Relaxed surfaces of SnZrSe3 (Pnma)

Miller indices refer to the conventional cell with roughly a = 9.9 Å, b = 3.9 Å, c = 14.7 Å. A slab's termination, or an adsorbate's site, needn't be the most stable one. Unless it was free, the lattice is the bulk crystal's, which may come from another functional.

A (001) slab (12 Se, 4 Sn and 4 Zr atoms), relaxed in r2SCAN:
20
Lattice="3.8757 0 0 0 9.8897 0 0 0 28.7963" pbc="T T F"
Se 0.969 7.668 7.516
Sn 2.907 9.331 8.491
Se 2.907 4.73 9.054
Zr 0.969 6.429 9.866
Se 0.969 1.714 10.605
Se 2.907 8.058 10.876
Zr 2.907 3.418 11.422
Se 0.969 5.107 12.263
Sn 0.969 0.617 13.185
Se 2.907 2.378 13.908
Se 2.907 7.323 14.888
Sn 0.969 5.562 15.611
Se 0.969 0.162 16.533
Zr 2.907 8.363 17.374
Se 2.907 3.113 17.92
Se 0.969 6.659 18.192
Zr 0.969 1.484 18.93
Se 2.907 9.675 19.742
Sn 2.907 4.386 20.305
Se 0.969 2.723 21.28

A (101) slab (24 Se, 8 Sn and 8 Zr atoms), relaxed in r2SCAN:
40
Lattice="3.8757 0 0 0 17.8054 0 0 0 33.1401" pbc="T T F"
Sn 0.969 17.351 7.614
Se 2.907 1.216 8.495
Se 0.969 7.184 9.763
Se 0.969 15.902 9.897
Sn 0.969 4.475 10.332
Zr 2.907 17.575 10.799
Se 2.907 10.139 11.413
Zr 2.907 7.473 11.612
Se 0.969 1.424 11.704
Se 2.907 4.806 12.182
Se 0.969 13.021 12.878
Se 2.907 16.4 13.205
Zr 0.969 10.384 13.294
Se 0.969 7.676 13.509
Zr 0.969 0.254 14.157
Sn 2.907 13.293 14.768
Se 2.907 1.888 15.06
Se 2.907 10.558 15.178
Sn 0.969 5.129 15.709
Se 0.969 16.576 16.377
Se 2.907 6.722 16.763
Sn 2.907 0.364 17.431
Se 0.969 12.741 17.962
Se 0.969 3.605 18.08
Sn 0.969 10.005 18.372
Zr 2.907 5.24 18.983
Se 2.907 15.623 19.631
Zr 2.907 12.915 19.846
Se 0.969 6.899 19.935
Se 2.907 10.278 20.262
Se 0.969 0.687 20.958
Se 2.907 4.069 21.437
Zr 0.969 15.826 21.528
Se 0.969 13.16 21.728
Zr 0.969 5.724 22.341
Sn 2.907 1.018 22.808
Se 2.907 7.396 23.243
Se 2.907 16.114 23.377
Se 0.969 4.277 24.645
Sn 2.907 5.947 25.526

A (102) slab (24 Se, 8 Sn and 8 Zr atoms), relaxed in r2SCAN with the first 20 atoms held:
40
Lattice="3.8757 0 0 0 24.7073 0 0 0 30.4564" pbc="T T F"
Se 0.969 13.824 12.981
Se 2.907 23.621 13.224
Sn 0.969 5.889 13.427
Zr 0.969 0.79 13.55
Se 2.907 17.14 13.63
Se 2.907 2.644 13.86
Se 2.907 7.752 13.852
Se 0.969 20.308 14.004
Sn 0.969 11.383 14.34
Zr 2.907 14.643 14.673
Zr 0.969 17.982 15.338
Sn 2.907 21.242 15.671
Se 2.907 12.316 16.007
Se 0.969 0.165 16.158
Se 0.969 5.274 16.151
Se 0.969 15.484 16.381
Zr 2.907 7.128 16.461
Sn 2.907 2.028 16.584
Se 0.969 9.004 16.787
Se 2.907 18.801 17.03
Sn 0.969 22.646 7.659
Se 2.907 24.519 7.894
Se 0.969 22.108 10.302
Zr 2.907 23.994 10.544
Se 0.969 1.147 10.869
Se 0.969 21.793 18.892
Se 2.907 6.814 19.142
Zr 0.969 8.683 19.454
Se 2.907 0.28 19.567
Se 2.907 10.557 19.741
Se 0.969 3.438 19.884
Sn 0.969 19.334 20.023
Zr 2.907 22.483 20.669
Zr 0.969 1.091 21.276
Sn 2.907 4.33 21.541
Se 2.907 20.087 21.805
Se 0.969 8.075 22.096
Sn 2.907 9.944 22.375
Se 0.969 23.344 22.354
Se 2.907 1.97 22.946

A (100) slab (24 Se, 8 Sn and 8 Zr atoms), relaxed in r2SCAN:
40
Lattice="3.8757 0 0 0 14.8063 0 0 0 38.5252" pbc="T T F"
Sn 0.969 2.444 7.591
Se 0.969 14.746 8.61
Se 2.907 3.284 9.275
Zr 2.907 0.758 10.33
Se 2.907 13.215 11.597
Se 0.969 1.607 12.007
Sn 0.969 4.913 12.55
Zr 0.969 14.012 13.329
Se 0.969 7.49 13.598
Se 2.907 4.159 14.276
Se 0.969 11.595 14.426
Se 2.907 0.117 14.979
Zr 2.907 6.675 15.276
Sn 2.907 12.411 16.157
Se 2.907 8.994 16.643
Se 0.969 5.803 16.981
Sn 0.969 2.436 17.386
Zr 0.969 8.127 18.345
Se 0.969 14.681 18.505
Se 2.907 3.197 19.134
Se 0.969 10.6 19.391
Se 2.907 7.278 20.02
Zr 2.907 0.724 20.181
Sn 2.907 9.839 21.14
Se 2.907 13.207 21.544
Se 0.969 1.591 21.882
Sn 0.969 5.007 22.368
Zr 0.969 14.079 23.25
Se 0.969 7.52 23.546
Se 2.907 4.192 24.1
Se 0.969 11.562 24.249
Se 2.907 0.087 24.927
Zr 2.907 6.609 25.196
Sn 2.907 12.316 25.975
Se 2.907 9.01 26.519
Se 0.969 5.812 26.928
Zr 0.969 8.161 28.195
Se 0.969 10.687 29.25
Se 2.907 7.343 29.915
Sn 2.907 9.847 30.934
